Relaxed structures from a DFT study of an O vacancy holding one H in amorphous InGaZnO4 (cooled at 3 K/ps)

They can include metastable forms and reference structures, such as a clean host or a free molecule. Learned potentials proposed many of the starting structures, and made any amorphous part.

A periodic cell (24 Ga, 1 H, 24 In, 95 O and 24 Zn atoms, charge +1), relaxed in r2SCAN:
168
Lattice="12.899 0 0 0 12.899 0 0 0 12.899" pbc="T T T"
O 11.224 3.408 0.011
O 7.789 4.579 0.24
O 5.434 6.599 0.24
O 1.677 2.942 0.333
O 5.117 3.794 0.31
O 8.063 8.179 0.475
O 10.98 8.611 0.478
O 2.24 7.805 0.565
Zn 2.002 1.007 0.764
O 8.675 10.985 0.765
O 0.17 5.284 0.855
Ga 9.623 7.37 0.86
Ga 5.168 1.026 1.053
O 6.866 1.67 1.055
Ga 6.203 5.099 1.086
In 4.366 8.375 1.174
Zn 1.448 9.622 1.209
O 3.269 10.323 1.244
In 8.442 0.218 1.316
Zn 3.512 3.391 1.321
In 9.713 4.33 1.328
Zn 10.385 10.197 1.411
In 12.811 3.274 1.476
O 5.307 12.111 1.492
Ga 11.621 0.182 1.704
O 3.558 1.484 1.79
In 1.788 6.155 1.803
Zn 7.575 9.548 1.88
O 0.338 1.143 2.058
O 10.19 1.23 2.148
O 9.599 6.368 2.423
Ga 3.807 11.549 2.486
O 11.322 11.463 2.524
O 2.906 4.622 2.583
O 5.839 9.027 2.574
O 11.352 3.952 2.806
O 8.578 3.657 2.93
O 6.08 5.43 2.867
O 3.382 7.335 2.868
O 9.277 9.415 2.969
O 1.044 9.53 3.052
O 8.087 12.246 3.184
O 0.743 6.727 3.525
O 2.403 12.255 3.493
Zn 11.971 5.595 3.616
Ga 1.181 0.711 3.719
O 5.586 1.478 3.715
Zn 10.078 2.426 3.705
In 7.976 5.535 3.751
Zn 7.131 2.615 3.858
In 4.161 5.635 3.94
Zn 6.335 12.549 3.947
Zn 10.002 7.992 3.998
Ga 1.983 8.181 3.95
In 9.716 11.255 4.03
O 4.791 11.287 4.083
O 2.069 2.212 4.175
Ga 5.126 9.41 4.218
Ga 3.945 1.953 4.446
In 0.181 10.541 4.607
O 12.734 12.692 4.635
O 3.444 8.993 4.852
O 8.625 1.943 5.015
O 4.129 3.693 5.044
O 11.27 6.877 4.974
O 8.46 7.067 5.039
O 11.095 9.943 5.046
O 11.366 2.153 5.242
O 7.259 4.167 5.212
O 0.023 4.562 5.288
Zn 1.917 3.805 5.375
Zn 3.297 11.912 5.419
O 6.375 9.203 5.52
O 2.381 5.78 5.681
O 5.19 6.262 5.673
O 0.98 8.555 5.683
O 7.01 12.343 5.783
O 9.957 12.459 5.841
Ga 11.551 0.467 5.859
In 0.358 6.583 5.912
O 3.693 0.848 5.958
Zn 6.743 7.392 6.042
Zn 5.645 4.266 6.087
Ga 8.38 0.546 6.157
Ga 11.672 3.654 6.199
O 1.511 11.174 6.174
Zn 9.841 6.535 6.328
Zn 8.451 3.408 6.507
O 10.102 4.605 6.512
In 2.643 9.316 6.795
In 6.3 10.774 6.847
Zn 10.979 9.476 6.86
O 4.161 10.862 6.945
O 1.81 2.936 7.219
In 3.706 5.921 7.251
H 12.183 0.546 7.437
Ga 2.962 1.534 7.501
O 7.837 1.588 7.611
O 7.411 6.897 7.785
O 10.297 7.899 7.769
O 5.271 4.536 7.931
O 11.919 3.365 8.048
O 12.894 6.193 7.983
O 3.52 7.82 7.952
O 11.791 10.77 7.996
In 0.821 11.713 8.093
O 7.812 10.127 8.159
O 8.389 4.108 8.466
Zn 10.359 4.599 8.524
Zn 6.165 0.989 8.58
In 0.929 4.354 8.592
O 2.296 0.23 8.677
O 4.423 1.878 8.66
O 5.796 12.002 8.685
Zn 11.701 1.588 8.81
O 2.241 10.288 8.776
Ga 4.055 11.127 8.822
In 8.511 8.231 8.869
O 2.923 4.936 8.969
In 6.733 5.457 9.148
Zn 11.732 7.22 9.173
Ga 8.474 2.463 9.313
Ga 4.269 3.625 9.377
O 5.154 9.643 9.361
O 9.931 1.355 9.575
Ga 4.186 8.113 9.633
Ga 6.789 10.544 9.687
Ga 11.258 10.704 9.767
O 10.732 5.633 10.088
O 7.138 1.558 10.237
O 0.065 11.522 10.226
O 5.296 6.833 10.309
O 11.408 8.901 10.273
O 5.734 4.088 10.543
O 12.449 1.518 10.556
O 0.465 4.247 10.639
O 7.989 6.468 10.556
O 7.819 9.129 10.608
O 9.804 11.384 10.572
Zn 8.457 0.002 10.707
In 3.301 0.753 10.665
O 3.086 2.807 10.686
O 3.671 11.512 10.684
O 2.749 8.403 10.766
In 1.9 10.361 10.903
O 8.977 3.457 11.036
Ga 9.156 5.272 11.22
O 7.02 11.573 11.212
O 0.138 7.109 11.448
Ga 0.047 0.026 11.471
Ga 1.928 3.827 11.627
In 10.599 1.847 11.65
Zn 4.688 5.344 11.697
Ga 1.97 7.108 11.773
In 6.681 7.776 11.81
In 12.055 5.258 11.883
Zn 8.652 10.409 11.857
O 2.756 5.46 12.006
Ga 12.149 8.665 11.959
O 1.777 0.017 12.059
O 4.824 0.635 12.128
In 7.004 2.742 12.069
O 8.847 1.008 12.334
In 5.185 11.392 12.324
O 0.541 9.906 12.422
O 5.38 9.332 12.476
O 10.149 5.914 12.684
O 11.663 0.14 12.767

A periodic cell (24 Ga, 1 H, 24 In, 95 O and 24 Zn atoms, charge +1), relaxed in HSE06:
168
Lattice="12.899 0 0 0 12.899 0 0 0 12.899" pbc="T T T"
O 11.215 3.416 0.008
O 5.453 6.606 0.246
O 1.667 2.963 0.329
O 5.136 3.808 0.3
O 7.8 4.573 0.267
O 8.072 8.202 0.444
O 10.972 8.617 0.467
O 2.262 7.779 0.571
Zn 1.988 1.036 0.768
Ga 9.617 7.374 0.838
O 8.674 10.992 0.756
O 0.184 5.285 0.853
Ga 5.16 1.001 0.979
O 6.857 1.636 0.995
Ga 6.21 5.105 1.089
In 4.379 8.37 1.19
Zn 1.463 9.604 1.22
In 8.447 0.216 1.311
Zn 3.526 3.395 1.312
In 9.713 4.344 1.338
O 3.277 10.281 1.294
Zn 10.377 10.204 1.412
O 5.283 12.098 1.444
In 12.801 3.285 1.456
Ga 11.62 0.197 1.707
O 3.581 1.492 1.74
In 1.792 6.154 1.815
Zn 7.583 9.55 1.875
O 0.331 1.166 2.066
O 10.185 1.235 2.15
O 9.565 6.389 2.409
Ga 3.822 11.545 2.482
O 11.307 11.483 2.519
O 2.939 4.644 2.563
O 5.848 9.022 2.581
O 11.355 3.969 2.785
O 8.586 3.669 2.942
O 6.084 5.429 2.868
O 3.386 7.339 2.885
O 9.281 9.429 2.98
O 1.025 9.527 3.066
O 8.099 12.257 3.179
O 0.759 6.724 3.527
O 2.423 12.272 3.475
Zn 11.995 5.589 3.629
Ga 1.198 0.719 3.71
Zn 10.073 2.427 3.708
O 5.592 1.488 3.75
In 7.963 5.525 3.755
Zn 7.134 2.627 3.894
In 4.165 5.636 3.936
Zn 9.97 7.952 3.96
Ga 1.985 8.189 3.953
In 9.726 11.265 4.023
Zn 6.351 12.566 3.962
O 4.809 11.296 4.073
O 2.088 2.215 4.166
Ga 5.129 9.419 4.216
Ga 3.954 1.959 4.472
In 0.186 10.544 4.617
O 12.761 12.7 4.634
O 3.44 9.026 4.841
O 8.627 1.954 5.041
O 4.128 3.701 5.05
O 11.277 6.889 4.963
O 8.452 7.046 5.037
O 11.112 9.991 5.061
O 11.363 2.163 5.25
O 7.257 4.176 5.231
O 0.015 4.568 5.295
Zn 1.914 3.799 5.389
Zn 3.298 11.906 5.411
O 6.356 9.205 5.533
O 2.369 5.769 5.705
O 5.17 6.268 5.666
O 1.002 8.537 5.691
Ga 11.562 0.473 5.841
O 7.033 12.334 5.792
O 9.965 12.478 5.823
In 0.365 6.581 5.917
O 3.667 0.846 5.963
Zn 6.734 7.391 6.045
Zn 5.635 4.287 6.094
Ga 8.387 0.549 6.172
Ga 11.669 3.66 6.209
O 1.51 11.161 6.175
Zn 9.859 6.544 6.314
Zn 8.453 3.417 6.522
O 10.108 4.616 6.53
In 2.656 9.31 6.787
In 6.29 10.783 6.841
Zn 10.969 9.51 6.867
O 4.16 10.858 6.95
O 1.79 2.928 7.228
In 3.699 5.923 7.253
H 12.195 0.533 7.422
Ga 2.95 1.534 7.507
O 7.839 1.573 7.631
O 7.39 6.896 7.798
O 10.279 7.921 7.769
O 5.265 4.564 7.938
O 3.524 7.818 7.947
O 12.885 6.188 7.976
O 11.801 10.785 8.014
O 11.92 3.365 8.051
O 7.789 10.127 8.147
In 0.83 11.701 8.089
O 8.389 4.097 8.482
Zn 10.357 4.585 8.539
Zn 6.155 0.985 8.61
O 4.42 1.893 8.635
In 0.923 4.359 8.592
O 2.28 0.231 8.679
O 5.782 11.993 8.689
Zn 11.698 1.593 8.819
In 8.486 8.241 8.84
O 2.235 10.276 8.76
Ga 4.05 11.112 8.826
O 2.912 4.92 8.951
In 6.729 5.456 9.159
Zn 11.718 7.22 9.167
Ga 8.467 2.454 9.324
Ga 4.264 3.624 9.371
O 5.141 9.638 9.374
O 9.932 1.368 9.59
Ga 4.18 8.103 9.632
Ga 6.779 10.534 9.677
Ga 11.274 10.7 9.781
O 10.733 5.631 10.099
O 0.078 11.516 10.238
O 7.14 1.56 10.26
O 5.295 6.839 10.316
O 11.446 8.902 10.276
O 5.726 4.088 10.532
O 12.438 1.506 10.565
O 0.463 4.251 10.636
O 7.973 6.447 10.573
O 7.808 9.111 10.583
O 9.807 11.362 10.568
In 3.265 0.739 10.665
O 3.078 2.79 10.674
O 2.73 8.38 10.748
O 3.633 11.492 10.679
Zn 8.463 12.893 10.729
In 1.886 10.323 10.877
O 8.964 3.459 11.051
Ga 9.162 5.271 11.222
O 7.017 11.553 11.2
Ga 0.051 0.022 11.476
O 0.142 7.098 11.475
Ga 1.93 3.822 11.613
In 10.607 1.847 11.657
Zn 4.696 5.346 11.704
Ga 1.973 7.095 11.782
In 6.674 7.78 11.803
Zn 8.644 10.391 11.849
In 12.061 5.257 11.889
O 2.76 5.45 11.978
Ga 12.161 8.656 11.967
O 1.771 0.044 12.065
O 4.808 0.595 12.075
In 7.017 2.769 12.067
O 8.885 0.99 12.343
In 5.178 11.372 12.289
O 0.566 9.881 12.421
O 5.369 9.325 12.477
O 10.152 5.911 12.688
O 11.68 0.146 12.777

A periodic cell (24 Ga, 24 In, 96 O and 24 Zn atoms), relaxed in r2SCAN:
168
Lattice="12.899 0 0 0 12.899 0 0 0 12.899" pbc="T T T"
O 11.232 3.421 0.037
O 5.44 6.611 0.236
O 1.715 2.955 0.309
O 5.154 3.802 0.288
O 7.811 4.599 0.258
O 2.262 7.803 0.545
O 8.067 8.176 0.489
O 10.998 8.602 0.522
Zn 2.022 1.027 0.816
O 0.19 5.287 0.844
O 8.665 10.984 0.753
Ga 9.627 7.374 0.885
Ga 5.19 1.049 1.112
O 6.887 1.687 1.085
Ga 6.219 5.117 1.079
In 4.375 8.379 1.179
Zn 1.463 9.622 1.195
In 8.447 0.214 1.329
Zn 3.534 3.43 1.274
O 3.284 10.317 1.251
In 9.735 4.346 1.355
Zn 10.368 10.199 1.406
In 12.84 3.288 1.473
O 5.309 12.123 1.497
Ga 11.623 0.176 1.736
O 3.578 1.541 1.831
In 1.785 6.177 1.803
Zn 7.573 9.554 1.887
O 0.336 1.167 2.044
O 10.188 1.224 2.171
O 9.601 6.371 2.445
O 2.922 4.643 2.549
O 11.312 11.444 2.526
Ga 3.821 11.542 2.487
O 5.841 9.024 2.59
O 11.382 3.954 2.818
O 6.088 5.435 2.861
O 3.378 7.347 2.869
O 8.599 3.666 2.95
O 9.269 9.41 2.975
O 1.058 9.522 3.04
O 8.076 12.213 3.182
O 2.416 12.292 3.443
O 0.745 6.72 3.533
Ga 1.175 0.726 3.714
O 5.595 1.478 3.68
Zn 10.095 2.418 3.732
Zn 11.988 5.575 3.662
In 7.975 5.532 3.769
Zn 7.141 2.613 3.857
In 4.162 5.64 3.925
Zn 10.013 7.995 4.015
Ga 1.984 8.181 3.967
In 9.722 11.25 4.042
Zn 6.346 12.559 3.977
O 4.795 11.292 4.084
O 2.046 2.243 4.153
Ga 5.126 9.414 4.234
Ga 3.932 1.966 4.375
O 12.709 12.682 4.533
In 0.171 10.546 4.574
O 3.447 8.992 4.866
O 8.614 1.925 5
O 4.139 3.697 5.009
O 11.271 6.868 5.001
O 11.098 9.901 5.026
O 8.462 7.068 5.051
O 7.256 4.158 5.227
O 11.356 2.137 5.261
O 0.03 4.554 5.34
Zn 1.929 3.796 5.413
Zn 3.277 11.928 5.39
O 6.377 9.236 5.537
O 5.197 6.292 5.638
O 2.387 5.78 5.684
O 0.981 8.548 5.679
O 7.017 12.372 5.809
O 9.99 12.451 5.823
Ga 11.624 0.444 5.88
O 3.686 0.865 5.891
In 0.362 6.583 5.94
Zn 6.745 7.42 6.044
Zn 5.63 4.283 6.085
O 1.513 11.175 6.117
Ga 8.428 0.536 6.165
Ga 11.68 3.617 6.239
Zn 9.831 6.51 6.346
Zn 8.454 3.391 6.519
O 10.1 4.582 6.515
In 2.62 9.369 6.8
Zn 11.024 9.41 6.836
In 6.252 10.814 6.864
O 4.136 10.916 6.931
O 1.873 2.934 7.249
In 3.716 5.991 7.24
O 12.48 0.496 7.484
Ga 3.055 1.543 7.483
O 7.923 1.608 7.62
O 7.414 6.958 7.795
O 10.281 7.871 7.782
O 5.29 4.662 7.912
O 3.524 7.88 7.941
O 0.013 6.231 8.01
O 11.848 10.586 8.036
In 0.775 11.794 8.036
O 11.932 3.411 8.093
O 7.774 10.195 8.17
O 4.55 2.044 8.482
O 8.397 4.14 8.492
Zn 10.373 4.61 8.54
Zn 6.205 1.051 8.563
In 0.946 4.369 8.582
O 2.621 0.124 8.68
O 5.761 12.089 8.687
O 2.184 10.349 8.751
Ga 3.952 11.329 8.792
Zn 11.775 1.585 8.885
In 8.509 8.313 8.857
O 2.93 4.986 8.958
In 6.758 5.51 9.153
Zn 11.722 7.236 9.194
Ga 8.513 2.498 9.345
Ga 4.289 3.683 9.325
O 5.086 9.76 9.334
O 9.956 1.385 9.637
Ga 4.195 8.197 9.619
Ga 6.725 10.607 9.684
Ga 11.271 10.687 9.769
O 10.734 5.641 10.114
O 7.152 1.596 10.242
O 0.052 11.56 10.242
O 5.305 6.911 10.299
O 11.363 8.886 10.327
O 5.729 4.139 10.519
O 9.806 11.39 10.55
O 3.087 2.792 10.6
O 0.491 4.274 10.632
O 7.996 6.495 10.586
O 7.781 9.172 10.597
Zn 8.484 0.027 10.691
O 12.476 1.573 10.678
O 2.733 8.417 10.74
In 3.281 0.745 10.759
O 3.643 11.511 10.752
In 1.863 10.363 10.864
O 8.976 3.48 11.071
Ga 9.156 5.293 11.25
O 7.007 11.621 11.211
Ga 0.026 0.026 11.523
O 0.148 7.112 11.461
Ga 1.958 3.82 11.59
In 10.601 1.853 11.694
Zn 4.706 5.393 11.665
Ga 1.984 7.107 11.751
In 6.692 7.804 11.813
Zn 8.638 10.447 11.833
In 12.065 5.256 11.879
O 2.779 5.46 11.977
Ga 12.147 8.656 11.988
O 1.758 0.032 12.125
In 7.016 2.749 12.086
O 4.829 0.676 12.175
O 8.837 1.013 12.349
In 5.176 11.409 12.335
O 0.54 9.906 12.423
O 5.4 9.352 12.498
O 10.167 5.926 12.707
O 11.623 0.09 12.803

A periodic cell (24 Ga, 1 H, 24 In, 95 O and 24 Zn atoms, net moment 1 μB), relaxed in r2SCAN:
168
Lattice="12.899 0 0 0 12.899 0 0 0 12.899" pbc="T T T"
O 5.176 3.815 0.233
O 5.421 6.62 0.225
O 1.782 2.865 0.305
O 7.803 4.596 0.282
O 2.245 7.776 0.519
O 8.034 8.174 0.531
O 10.997 8.546 0.497
O 8.738 10.968 0.718
O 0.239 5.244 0.761
Ga 9.596 7.355 0.863
Zn 2.056 0.884 1.064
O 6.889 1.677 1.142
Ga 6.208 5.135 1.065
Ga 5.199 1.046 1.204
Zn 3.533 3.479 1.192
In 4.374 8.375 1.178
Zn 1.438 9.61 1.22
O 3.274 10.259 1.226
In 8.398 0.163 1.292
In 9.718 4.346 1.32
In 12.854 3.275 1.421
Zn 10.427 10.158 1.379
O 5.267 12.11 1.523
Ga 11.564 0.172 1.668
In 1.753 6.194 1.798
Zn 7.58 9.623 1.917
O 3.714 1.719 2.047
O 0.167 1.246 2.079
O 10.09 1.126 2.194
O 9.555 6.355 2.431
Ga 3.747 11.521 2.447
O 2.916 4.671 2.492
O 11.365 11.425 2.465
O 5.818 9.086 2.597
O 11.368 4.003 2.734
O 2.201 12.502 2.738
O 6.072 5.442 2.842
O 3.364 7.364 2.865
O 8.605 3.622 2.955
O 9.317 9.387 2.954
O 1.124 9.561 3.097
O 7.922 11.98 3.055
O 0.707 6.75 3.512
Zn 10.117 2.464 3.644
Ga 1.065 0.761 3.705
Zn 11.968 5.575 3.661
O 5.688 1.397 3.816
In 7.934 5.463 3.776
Zn 7.236 2.494 3.942
In 4.151 5.635 3.888
Zn 9.924 7.9 3.957
Ga 1.987 8.159 3.995
In 9.686 11.264 3.956
Ga 3.899 1.967 4.144
O 1.968 2.262 4.08
O 4.644 11.329 4.1
Zn 6.387 12.512 4.086
Ga 5.088 9.429 4.241
In 0.152 10.485 4.647
O 12.774 12.62 4.659
O 4.101 3.666 4.909
O 3.452 8.934 4.921
O 11.56 2.124 4.985
O 11.248 6.892 4.989
O 8.765 1.838 5.077
O 8.432 7 5.051
O 11.051 10.058 5.138
O 7.216 4.073 5.225
O 12.894 4.553 5.311
Ga 11.236 0.386 5.436
Zn 1.905 3.78 5.355
O 6.377 9.263 5.512
Zn 3.368 11.913 5.542
O 2.355 5.784 5.633
O 5.188 6.275 5.592
O 3.588 0.88 5.74
O 0.956 8.536 5.722
O 7.389 12.235 5.817
In 0.329 6.557 5.956
Zn 6.711 7.424 6.02
Ga 11.663 3.523 6.146
Zn 5.554 4.205 6.053
O 1.597 11.169 6.108
Zn 9.834 6.486 6.342
Ga 8.531 0.619 6.453
O 10.107 4.536 6.459
Zn 8.419 3.438 6.56
In 2.632 9.361 6.835
Zn 10.998 9.41 6.898
In 6.351 10.811 6.884
O 10.312 0.311 7.003
O 4.227 10.875 6.973
O 1.776 2.849 7.162
In 3.684 6.004 7.189
Ga 3.053 1.546 7.385
O 7.7 1.767 7.649
H 12.828 0.501 7.759
O 7.379 7.02 7.783
O 10.282 7.845 7.789
O 5.273 4.736 7.86
O 11.856 3.188 7.99
O 12.825 6.086 7.994
O 3.545 7.875 7.954
O 11.9 10.612 8.037
In 0.812 11.846 8.036
O 7.811 10.181 8.22
O 4.552 2.173 8.257
O 8.41 4.215 8.504
Zn 10.43 4.518 8.491
Zn 6.076 1.091 8.637
Zn 11.427 1.27 8.615
In 0.879 4.204 8.558
O 2.745 0.134 8.656
O 2.202 10.38 8.746
O 5.804 12.102 8.689
O 2.85 4.934 8.848
Ga 3.981 11.358 8.818
In 8.525 8.285 8.901
In 6.727 5.562 9.124
Zn 11.728 7.183 9.192
Ga 4.261 3.717 9.25
Ga 8.357 2.573 9.373
O 5.085 9.791 9.393
O 9.727 1.353 9.622
Ga 4.206 8.214 9.63
Ga 6.742 10.605 9.718
Ga 11.314 10.677 9.775
O 10.751 5.572 10.074
O 7.013 1.659 10.296
O 5.324 6.946 10.31
O 11.366 8.86 10.302
O 0.1 11.515 10.277
O 12.29 1.411 10.419
O 5.684 4.186 10.44
O 3.09 2.768 10.525
O 9.847 11.407 10.525
O 0.474 4.142 10.624
O 8.017 6.533 10.554
O 7.8 9.188 10.63
Zn 8.44 0.058 10.665
O 2.715 8.396 10.72
In 3.219 0.745 10.848
O 3.617 11.532 10.788
In 1.86 10.335 10.874
O 8.93 3.495 11.067
Ga 9.17 5.302 11.183
O 7.007 11.65 11.228
O 0.139 7.064 11.398
Ga 0.008 0.061 11.476
In 10.562 1.847 11.606
Ga 1.973 3.764 11.582
Zn 4.708 5.4 11.633
Ga 1.973 7.073 11.73
In 12.063 5.203 11.837
In 6.697 7.827 11.831
Zn 8.697 10.476 11.803
O 2.777 5.424 11.904
Ga 12.148 8.606 11.965
O 1.696 0.124 12.193
In 7.016 2.738 12.153
O 4.744 0.686 12.288
O 8.79 1.04 12.337
O 0.532 9.848 12.434
In 5.162 11.419 12.359
O 5.398 9.366 12.498
O 11.589 0.153 12.742
O 10.156 5.918 12.669
O 11.221 3.389 12.885

A periodic cell (24 Ga, 1 H, 24 In, 95 O and 24 Zn atoms, net moment 1 μB), relaxed in HSE06:
168
Lattice="12.899 0 0 0 12.899 0 0 0 12.899" pbc="T T T"
O 5.2 3.81 0.225
O 5.442 6.617 0.228
O 1.778 2.882 0.301
O 7.817 4.569 0.309
O 2.27 7.752 0.525
O 8.046 8.186 0.495
O 10.989 8.55 0.478
O 8.72 10.974 0.717
O 0.25 5.24 0.762
Ga 9.596 7.353 0.836
Zn 2.057 0.902 1.055
O 6.883 1.638 1.119
Ga 6.217 5.126 1.063
Ga 5.189 1.027 1.161
Zn 3.544 3.473 1.182
In 4.387 8.367 1.196
Zn 1.45 9.595 1.232
In 8.409 0.161 1.297
In 9.726 4.356 1.33
O 3.279 10.22 1.284
In 12.845 3.277 1.401
Zn 10.412 10.159 1.367
O 5.247 12.099 1.491
Ga 11.565 0.189 1.662
In 1.761 6.187 1.801
Zn 7.587 9.602 1.909
O 3.73 1.712 2.024
O 0.168 1.262 2.077
O 10.093 1.137 2.182
O 9.532 6.366 2.409
O 11.348 11.442 2.438
Ga 3.753 11.525 2.447
O 2.955 4.693 2.466
O 5.827 9.074 2.609
O 11.374 4.012 2.715
O 2.209 12.507 2.726
O 6.081 5.44 2.838
O 3.368 7.364 2.879
O 8.615 3.633 2.964
O 9.323 9.395 2.957
O 1.085 9.546 3.108
O 7.957 12.022 3.076
O 0.727 6.739 3.509
Zn 10.11 2.455 3.647
Ga 1.077 0.762 3.689
Zn 11.994 5.565 3.666
O 5.688 1.407 3.836
In 7.926 5.452 3.777
In 4.161 5.635 3.877
Zn 9.905 7.868 3.923
In 9.713 11.27 3.933
Zn 7.237 2.505 3.97
Ga 1.985 8.164 3.995
O 1.984 2.254 4.079
O 4.654 11.339 4.094
Zn 6.403 12.527 4.099
Ga 3.908 1.969 4.158
Ga 5.087 9.441 4.24
In 0.164 10.487 4.663
O 12.789 12.627 4.651
O 4.099 3.675 4.9
O 3.442 8.968 4.908
O 11.546 2.133 4.997
O 11.256 6.897 4.976
O 8.425 6.985 5.041
O 8.762 1.849 5.1
O 7.217 4.086 5.24
O 11.069 10.112 5.154
O 12.889 4.554 5.315
Ga 11.263 0.392 5.446
Zn 1.907 3.769 5.369
O 6.358 9.27 5.524
Zn 3.376 11.911 5.549
O 5.168 6.282 5.582
O 3.576 0.88 5.75
O 2.343 5.772 5.658
O 0.972 8.52 5.727
O 7.373 12.251 5.845
Zn 5.545 4.225 6.047
In 0.336 6.552 5.958
Zn 6.702 7.424 6.014
O 1.595 11.159 6.114
Ga 11.657 3.532 6.152
Zn 9.848 6.495 6.324
Ga 8.538 0.62 6.462
O 10.109 4.546 6.476
Zn 8.418 3.44 6.574
In 2.64 9.359 6.828
Zn 10.971 9.45 6.908
In 6.341 10.821 6.883
O 10.322 0.311 6.997
O 4.226 10.873 6.98
O 1.773 2.844 7.179
In 3.675 6.008 7.19
Ga 3.052 1.543 7.397
H 12.865 0.488 7.74
O 7.712 1.757 7.67
O 7.35 7.014 7.789
O 10.253 7.869 7.787
O 5.257 4.753 7.852
O 3.541 7.875 7.948
O 11.859 3.19 7.988
O 12.816 6.085 7.984
In 0.808 11.829 8.035
O 11.892 10.624 8.057
O 7.785 10.177 8.213
O 4.551 2.177 8.257
O 8.407 4.208 8.521
Zn 10.428 4.51 8.5
Zn 11.416 1.278 8.62
In 0.875 4.211 8.557
O 2.755 0.129 8.667
Zn 6.077 1.096 8.653
O 2.193 10.378 8.738
O 5.791 12.101 8.696
O 2.838 4.929 8.834
Ga 3.972 11.358 8.823
In 8.486 8.285 8.878
In 6.712 5.558 9.126
Ga 4.246 3.72 9.241
Zn 11.71 7.188 9.178
Ga 8.351 2.569 9.389
O 5.067 9.795 9.403
O 9.722 1.356 9.642
Ga 4.195 8.214 9.626
Ga 6.725 10.602 9.71
Ga 11.321 10.671 9.796
O 10.757 5.575 10.077
O 7.012 1.673 10.321
O 5.321 6.962 10.313
O 11.405 8.858 10.306
O 0.102 11.51 10.293
O 12.279 1.406 10.418
O 5.659 4.203 10.415
O 3.079 2.756 10.517
O 9.847 11.384 10.539
O 0.473 4.147 10.62
O 8.002 6.515 10.557
O 7.781 9.174 10.608
Zn 8.45 0.052 10.686
O 2.699 8.383 10.706
In 3.209 0.738 10.839
O 3.591 11.516 10.796
In 1.852 10.315 10.857
O 8.935 3.5 11.076
Ga 9.178 5.305 11.17
O 7.001 11.637 11.219
O 0.147 7.052 11.428
Ga 0.012 0.067 11.471
In 10.569 1.85 11.609
Ga 1.973 3.761 11.57
Zn 4.715 5.399 11.637
Ga 1.981 7.066 11.737
In 12.07 5.203 11.841
In 6.685 7.829 11.822
Zn 8.674 10.458 11.8
O 2.78 5.418 11.883
Ga 12.165 8.597 11.97
O 1.692 0.156 12.183
In 7.063 2.73 12.178
O 4.732 0.655 12.259
O 8.808 1.044 12.349
In 5.157 11.405 12.337
O 0.557 9.825 12.433
O 5.392 9.362 12.512
O 11.603 0.174 12.741
O 10.156 5.91 12.664
O 11.219 3.396 12.878
